Relaxed surfaces of B10Ti2Nb2Hf2O2Cd (P-6m2)

Miller indices refer to the conventional cell with roughly a = 3.1 Å, c = 24.0 Å. A slab's termination, or an adsorbate's site, needn't be the most stable one. Unless it was free, the lattice is the bulk crystal's, which may come from another functional.

A (0001) slab (10 B, 1 Cd, 2 Hf, 2 Nb, 2 O and 2 Ti atoms), relaxed in r2SCAN with the first 12 atoms held:
19
Lattice="3.0841 0 0 -1.5421 2.6709 0 0 0 36.4901" pbc="T T F"
Nb 0 0 12.1
B 1.542 0.89 13.777
B 0 1.781 13.775
Ti 0 0 15.342
B 1.542 0.89 16.941
B 0 1.781 16.941
Ti 0 0 18.539
B 1.542 0.89 20.104
B 0 1.781 20.107
Nb 0 0 21.781
B 0 1.781 23.449
B 1.542 0.89 23.531
O 0 1.781 7.524
Hf 0 0 8.591
B 1.542 0.89 10.323
B 0 1.781 10.425
Hf 0 0 25.209
O 0 1.781 26.397
Cd 0 1.781 28.828

A (10-14) slab (50 B, 5 Cd, 10 Hf, 10 Nb, 10 O and 10 Ti atoms), relaxed in r2SCAN with the first 32 atoms held:
95
Lattice="3.0841 0 0 0 26.3607 0 0 0 27.0709" pbc="T T F"
B 1.542 24.564 11.421
O 0 5.022 11.522
B 1.542 17.334 12.111
Nb 0 15.441 12.246
B 0 24.201 12.234
B 1.542 13.555 12.383
Ti 1.542 22.409 12.414
Cd 0 7.407 12.58
B 0 20.587 12.58
Hf 0 3.245 12.682
B 1.542 1.259 12.776
B 0 13.119 13.164
Hf 1.542 11.208 13.291
B 1.542 20.227 13.394
B 0 0.973 13.623
O 0 9.792 13.637
Ti 0 18.404 13.56
B 1.542 16.611 13.738
Nb 1.542 25.373 13.727
B 0 23.482 13.863
O 1.542 3.94 13.964
B 0 16.252 14.553
Nb 1.542 14.358 14.687
B 1.542 23.119 14.676
B 0 12.472 14.825
Ti 0 21.327 14.855
Cd 1.542 6.324 15.021
B 1.542 19.505 15.021
Hf 1.542 2.163 15.124
B 0 0.177 15.217
B 1.542 12.037 15.606
Hf 0 10.126 15.733
Hf 0 5.133 7.729
B 1.542 15.63 7.738
Ti 1.542 24.384 7.688
B 0 22.763 7.842
B 1.542 3.261 7.866
Cd 0 9.592 8.057
B 0 15.385 8.208
Hf 1.542 13.429 8.483
B 1.542 22.292 8.465
B 0 2.972 8.594
O 0 11.99 8.591
O 1.542 6.025 8.711
Ti 0 20.522 8.78
Nb 1.542 1.168 8.911
B 1.542 18.819 8.92
B 0 25.631 8.956
B 0 18.397 9.575
Nb 1.542 16.568 9.799
B 1.542 25.257 9.778
B 0 14.669 9.904
Ti 0 23.47 10.032
Hf 1.542 4.294 10.2
B 1.542 21.625 10.153
B 0 2.314 10.311
Cd 1.542 8.514 10.355
B 1.542 14.25 10.72
Hf 0 12.324 10.841
B 0 21.286 10.963
B 1.542 2.042 11.151
O 1.542 10.884 11.161
Ti 1.542 19.479 11.164
Nb 0 0.1 11.279
B 0 17.695 11.306
B 0 19.146 15.826
Ti 1.542 17.318 15.947
Nb 0 24.313 16.107
B 1.542 26.253 16.096
B 0 15.54 16.168
O 1.542 8.682 16.292
B 1.542 22.416 16.314
O 0 2.789 16.494
B 1.542 15.201 16.997
Nb 0 13.27 17.105
B 0 22.049 17.125
Cd 0 5.141 17.212
B 1.542 11.389 17.299
Ti 1.542 20.24 17.275
B 0 18.443 17.508
B 1.542 25.476 17.734
Hf 0 1.236 17.901
B 0 11.029 18.105
B 1.542 18.014 18.16
Hf 1.542 9.002 18.293
Ti 0 16.305 18.342
B 0 25.035 18.371
Nb 1.542 23.272 18.495
B 1.542 14.56 18.756
B 0 21.36 18.835
O 1.542 1.897 18.88
O 0 7.992 18.921
B 1.542 21.154 19.313
Nb 1.542 12.373 19.425
B 0 14.105 19.363

A (10-14) slab (50 B, 5 Cd, 10 Hf, 10 Nb, 10 O and 10 Ti atoms), relaxed in r2SCAN with the first 33 atoms held:
95
Lattice="3.0841 0 0 0 26.3607 0 0 0 27.0861" pbc="T T F"
O 1.542 13.039 11.345
Nb 0 2.26 11.435
B 0 19.858 11.446
B 1.542 0.368 11.57
O 0 7.187 11.672
B 1.542 19.499 12.261
B 0 0.005 12.383
Nb 0 17.606 12.395
B 1.542 15.72 12.533
Ti 1.542 24.574 12.563
Cd 0 9.572 12.729
B 0 22.752 12.729
Hf 0 5.41 12.832
B 1.542 3.424 12.925
B 0 15.284 13.314
Hf 1.542 13.373 13.44
B 1.542 22.392 13.543
Ti 0 20.569 13.709
B 0 3.138 13.772
O 0 11.957 13.786
Nb 1.542 1.177 13.877
B 1.542 18.776 13.888
B 0 25.647 14.012
O 1.542 6.105 14.114
B 0 18.417 14.703
Nb 1.542 16.523 14.837
B 1.542 25.284 14.825
B 0 14.637 14.975
Ti 0 23.492 15.005
Cd 1.542 8.489 15.171
B 1.542 21.67 15.171
Hf 1.542 4.328 15.274
B 0 2.342 15.367
B 0 2.041 7.626
Nb 0 19.735 7.638
B 1.542 18.008 7.673
Ti 1.542 0.385 7.766
Hf 0 7.364 7.919
B 1.542 5.522 8.02
B 0 24.975 7.992
B 0 17.511 8.218
Cd 0 11.857 8.268
Hf 1.542 15.695 8.612
B 1.542 24.525 8.592
B 0 5.203 8.741
O 0 14.211 8.755
Nb 1.542 3.272 8.866
O 1.542 8.25 8.927
Ti 0 22.768 8.893
B 1.542 20.961 8.99
B 0 1.391 9.195
B 0 20.602 9.804
B 1.542 1.059 9.987
Nb 1.542 18.721 9.956
B 0 16.856 10.081
Ti 0 25.645 10.186
B 1.542 23.824 10.3
B 0 4.465 10.412
Hf 1.542 6.474 10.361
Cd 1.542 10.659 10.501
B 1.542 16.422 10.86
Hf 0 14.506 10.976
B 0 23.467 11.102
B 1.542 4.207 11.276
Ti 1.542 21.656 11.269
B 1.542 14.199 15.761
Hf 0 12.287 15.901
B 0 21.34 16
Ti 1.542 19.508 16.086
Nb 0 0.097 16.259
B 1.542 2.03 16.255
B 0 17.719 16.328
B 1.542 24.584 16.418
O 1.542 10.863 16.492
O 0 4.938 16.654
B 1.542 17.358 17.158
B 0 24.22 17.192
Nb 0 15.396 17.28
Cd 0 7.28 17.35
B 1.542 13.593 17.531
Ti 1.542 22.479 17.497
B 0 20.649 17.686
B 1.542 1.198 17.872
Hf 0 3.336 18.027
B 0 13.207 18.168
B 1.542 20.182 18.293
B 0 0.745 18.522
Hf 1.542 11.205 18.497
Ti 0 18.537 18.488
Nb 1.542 25.301 18.667
B 0 23.624 18.782
B 1.542 16.671 18.856
O 1.542 3.975 19.019
O 0 10.23 19.17
B 0 16.443 19.309

A (10-11) slab (40 B, 4 Cd, 8 Hf, 8 Nb, 8 O and 8 Ti atoms), relaxed in r2SCAN with the first 43 atoms held:
76
Lattice="3.0841 0 0 1.5421 24.2462 0 0 0 29.3134" pbc="T T F"
Ti 1.542 22.069 11.748
B 1.542 6.06 11.766
O 3.084 14.176 11.769
Ti 3.084 1 12.101
B 3.084 17.091 12.092
Nb 3.084 4.222 12.458
B 3.084 20.413 12.461
Hf 3.084 7.647 12.837
B 3.084 23.56 12.809
B 1.542 16.911 12.968
B 1.542 2.46 13.158
B 1.542 20.317 13.346
B 1.542 5.782 13.526
Hf 3.084 15.128 13.666
B 1.542 23.462 13.694
O 1.542 8.697 13.849
B 3.084 2.36 14.043
Nb 3.084 18.553 14.046
Cd 1.542 11.289 14.137
B 3.084 5.765 14.42
O 1.542 13.882 14.424
Ti 3.084 21.775 14.403
B 1.542 16.797 14.747
Ti 1.542 0.706 14.755
Nb 1.542 3.928 15.112
B 1.542 20.119 15.115
Hf 1.542 7.353 15.492
B 1.542 23.265 15.464
B 3.084 16.617 15.623
B 3.084 2.166 15.813
B 3.084 20.023 16
B 3.084 5.488 16.181
Hf 1.542 14.834 16.321
B 3.084 23.167 16.349
O 3.084 8.403 16.504
B 1.542 2.065 16.697
Nb 1.542 18.258 16.701
Cd 3.084 10.995 16.791
B 1.542 5.471 17.075
O 3.084 13.588 17.079
Ti 1.542 21.481 17.058
Ti 3.084 0.412 17.41
B 3.084 16.502 17.402
B 3.084 24.11 7.844
B 1.542 24.052 8.363
Nb 3.084 19.07 8.897
Ti 3.084 22.37 9.189
Ti 1.542 1.268 9.538
B 1.542 17.428 9.453
B 1.542 20.668 9.8
Nb 1.542 4.572 10.005
B 3.084 17.13 10.132
B 1.542 23.851 10.182
B 3.084 2.796 10.498
B 3.084 20.589 10.675
B 3.084 6.049 10.934
Hf 1.542 15.532 11.065
B 3.084 23.754 11.051
B 1.542 2.673 11.372
Nb 1.542 18.833 11.397
Cd 3.084 11.763 11.681
Nb 3.084 3.675 17.799
B 3.084 19.847 17.851
Hf 3.084 7.066 18.17
B 1.542 16.323 18.189
B 1.542 19.754 18.384
B 1.542 1.832 18.545
B 1.542 5.119 18.915
Hf 3.084 14.455 18.987
B 3.084 1.811 19.083
Cd 1.542 10.737 19.295
O 1.542 7.993 19.407
B 3.084 5.124 19.654
O 1.542 13.604 19.839
Hf 1.542 6.675 20.962
O 3.084 7.118 22.048

A (10-13) slab (50 B, 5 Cd, 10 Hf, 10 Nb, 10 O and 10 Ti atoms), relaxed in r2SCAN with the first 34 atoms held:
95
Lattice="3.0841 0 0 1.5421 25.3959 0 0 0 27.5185" pbc="T T F"
B 3.084 23.43 11.57
Nb 3.084 18.275 11.733
B 1.542 4.849 11.96
O 3.084 7.835 12.014
B 1.542 16.411 12.051
Nb 3.084 2.908 12.252
B 1.542 23.149 12.415
B 1.542 1.038 12.569
Cd 3.084 10.31 12.837
Ti 3.084 21.351 12.755
B 3.084 16.052 12.87
B 1.542 19.583 13.106
Hf 1.542 14.162 13.18
Hf 3.084 6.177 13.34
B 3.084 0.755 13.413
B 1.542 4.21 13.624
O 3.084 12.786 13.66
Ti 3.084 24.384 13.764
B 3.084 19.304 13.951
B 1.542 22.587 14.105
Nb 1.542 17.432 14.267
B 3.084 4.006 14.494
O 1.542 6.992 14.549
B 3.084 15.568 14.586
Nb 1.542 2.065 14.787
B 3.084 22.306 14.949
B 3.084 0.195 15.104
Ti 1.542 20.508 15.29
Cd 1.542 9.467 15.372
B 1.542 15.21 15.405
B 3.084 18.74 15.64
Hf 3.084 13.319 15.714
Hf 1.542 5.335 15.874
B 3.084 25.308 15.948
B 1.542 2.565 7.788
B 3.084 17.858 7.909
Ti 3.084 22.933 7.869
Hf 1.542 16.128 8.107
B 1.542 21.334 8.118
Cd 3.084 12.257 8.235
B 3.084 2.382 8.285
Hf 3.084 7.658 8.268
O 3.084 14.634 8.435
B 1.542 5.831 8.536
Ti 1.542 0.604 8.794
B 3.084 20.939 8.786
B 1.542 24.228 9.066
O 1.542 8.632 9.203
Nb 1.542 19.114 9.167
B 3.084 5.597 9.327
B 3.084 17.329 9.562
Nb 1.542 3.747 9.697
B 3.084 23.961 9.897
B 3.084 1.86 10.034
Ti 1.542 22.195 10.284
B 1.542 16.935 10.36
Cd 1.542 11.145 10.51
Hf 3.084 15.055 10.605
B 3.084 20.407 10.552
Hf 1.542 6.989 10.794
B 1.542 1.579 10.874
B 3.084 5.038 11.075
O 1.542 13.647 11.068
Ti 1.542 25.206 11.252
B 1.542 20.137 11.398
B 3.084 3.377 16.204
Ti 1.542 23.563 16.288
O 1.542 12.019 16.391
B 1.542 18.448 16.486
B 3.084 21.76 16.634
Nb 3.084 16.602 16.744
B 1.542 3.162 17.071
B 1.542 14.77 17.106
O 3.084 6.063 17.163
Nb 3.084 1.208 17.284
B 1.542 21.485 17.476
B 3.084 24.764 17.647
Cd 3.084 9.2 17.764
Ti 3.084 19.637 17.792
B 3.084 14.416 17.915
B 1.542 17.919 18.24
Hf 1.542 12.493 18.506
B 1.542 24.504 18.492
Hf 3.084 4.703 18.71
Ti 3.084 22.755 18.743
B 1.542 2.53 18.776
O 3.084 11.187 18.815
B 3.084 17.537 18.947
Nb 1.542 15.757 19.241
B 1.542 20.937 19.214
B 3.084 2.164 19.472
B 3.084 14.13 19.615
Nb 1.542 0.472 19.698
O 1.542 5.403 19.651
B 3.084 20.753 19.702

A (10-10) slab (40 B, 4 Cd, 8 Hf, 8 Nb, 8 O and 8 Ti atoms), relaxed in r2SCAN with the first 38 atoms held:
76
Lattice="3.0841 0 0 0 24.0986 0 0 0 28.3547" pbc="T T F"
Ti 0 1.598 11.952
Nb 0 4.84 11.952
Hf 0 8.286 11.952
Hf 0 15.813 11.952
Nb 0 19.258 11.952
Ti 0 22.5 11.952
B 1.542 0 12.842
B 1.542 3.166 12.842
B 1.542 6.509 12.842
O 1.542 9.441 12.842
Cd 1.542 12.049 12.842
O 1.542 14.658 12.842
B 1.542 17.59 12.842
B 1.542 20.933 12.842
B 0 0 13.732
B 0 3.164 13.732
B 0 6.59 13.732
B 0 17.508 13.732
B 0 20.935 13.732
Ti 1.542 1.598 14.623
Nb 1.542 4.84 14.623
Hf 1.542 8.286 14.623
Hf 1.542 15.813 14.623
Nb 1.542 19.258 14.623
Ti 1.542 22.5 14.623
B 0 0 15.513
B 0 3.166 15.513
B 0 6.509 15.513
O 0 9.441 15.513
Cd 0 12.049 15.513
O 0 14.658 15.513
B 0 17.59 15.513
B 0 20.933 15.513
B 1.542 0 16.403
B 1.542 3.164 16.403
B 1.542 6.59 16.403
B 1.542 17.508 16.403
B 1.542 20.935 16.403
B 1.542 0 7.847
B 0 0 8.371
Ti 1.542 1.582 9.373
Ti 1.542 22.517 9.373
Nb 1.542 4.913 9.457
Nb 1.542 19.186 9.457
B 0 0 10.196
B 0 3.206 10.164
B 0 6.484 10.181
B 0 17.614 10.181
B 0 20.892 10.164
Cd 0 12.049 10.279
B 1.542 6.715 10.895
B 1.542 17.384 10.895
B 1.542 3.186 11.043
B 1.542 20.912 11.043
B 1.542 0 11.071
Ti 0 1.604 17.191
Ti 0 22.495 17.191
Nb 0 4.882 17.32
Hf 0 8.297 17.318
Hf 0 15.802 17.318
Nb 0 19.217 17.32
Cd 1.542 12.049 18.004
B 1.542 3.113 18.245
B 1.542 20.985 18.245
B 1.542 6.437 18.27
B 1.542 17.662 18.27
O 1.542 9.346 18.451
O 1.542 14.753 18.451
B 0 3.136 18.769
B 0 20.963 18.769
B 0 6.526 19
B 0 17.572 19
Hf 1.542 8.204 20.141
Hf 1.542 15.895 20.141
O 0 8.755 21.174
O 0 15.343 21.174

A (10-12) slab (40 B, 4 Cd, 8 Hf, 8 Nb, 8 O and 8 Ti atoms), relaxed in r2SCAN with the first 46 atoms held:
76
Lattice="3.0841 0 0 0 24.6836 0 0 0 30.0813" pbc="T T F"
B 1.542 20.244 12.03
Ti 0 0.405 12.192
B 0 16.708 12.158
B 1.542 5.471 12.403
Cd 0 10.993 12.715
Hf 1.542 14.86 12.66
B 1.542 23.335 12.715
Nb 0 3.57 12.894
B 0 20.054 12.9
O 0 13.54 13.28
B 1.542 1.742 13.4
Nb 1.542 18.224 13.406
Hf 0 6.934 13.639
B 0 23.142 13.585
B 0 16.403 13.914
B 1.542 5.006 14.124
Ti 1.542 21.389 14.108
B 0 1.547 14.269
B 0 19.666 14.638
O 1.542 7.868 14.758
B 1.542 16.13 14.766
Ti 1.542 24.51 14.8
B 0 4.893 15.011
Cd 1.542 10.415 15.323
Hf 0 14.282 15.268
B 0 22.757 15.323
Nb 1.542 2.991 15.501
B 1.542 19.476 15.508
O 1.542 12.962 15.887
B 0 1.164 16.008
Nb 0 17.646 16.014
Hf 1.542 6.356 16.247
B 1.542 22.564 16.192
B 1.542 15.825 16.522
B 0 4.428 16.731
Ti 0 20.811 16.715
B 1.542 0.969 16.877
B 1.542 19.088 17.245
O 0 7.29 17.366
B 0 15.552 17.374
Ti 0 23.932 17.407
B 1.542 4.315 17.618
Cd 0 9.837 17.931
Hf 1.542 13.704 17.876
Nb 0 2.413 18.109
B 0 18.898 18.115
B 1.542 24.42 7.843
Nb 1.542 19.32 8.337
B 0 24.305 8.355
B 0 17.63 8.716
Ti 1.542 22.544 8.992
B 1.542 17.271 9.368
B 0 20.797 9.42
Ti 1.542 0.948 9.675
Hf 0 15.565 10.098
B 0 23.906 10.137
Cd 1.542 11.757 10.279
B 1.542 20.619 10.278
Nb 1.542 4.182 10.493
O 1.542 14.153 10.536
B 0 2.363 10.794
Nb 0 18.802 10.804
B 1.542 23.716 10.991
B 1.542 17.001 11.304
Ti 0 21.963 11.519
B 1.542 2.147 11.648
B 0 5.551 11.575
O 0 12.741 18.617
B 1.542 0.521 18.684
Hf 0 5.79 18.892
B 0 0.45 19.221
B 1.542 3.735 19.386
B 0 3.662 20.109
O 1.542 6.504 20.213
Hf 1.542 5.04 21.612
O 0 5.312 22.749
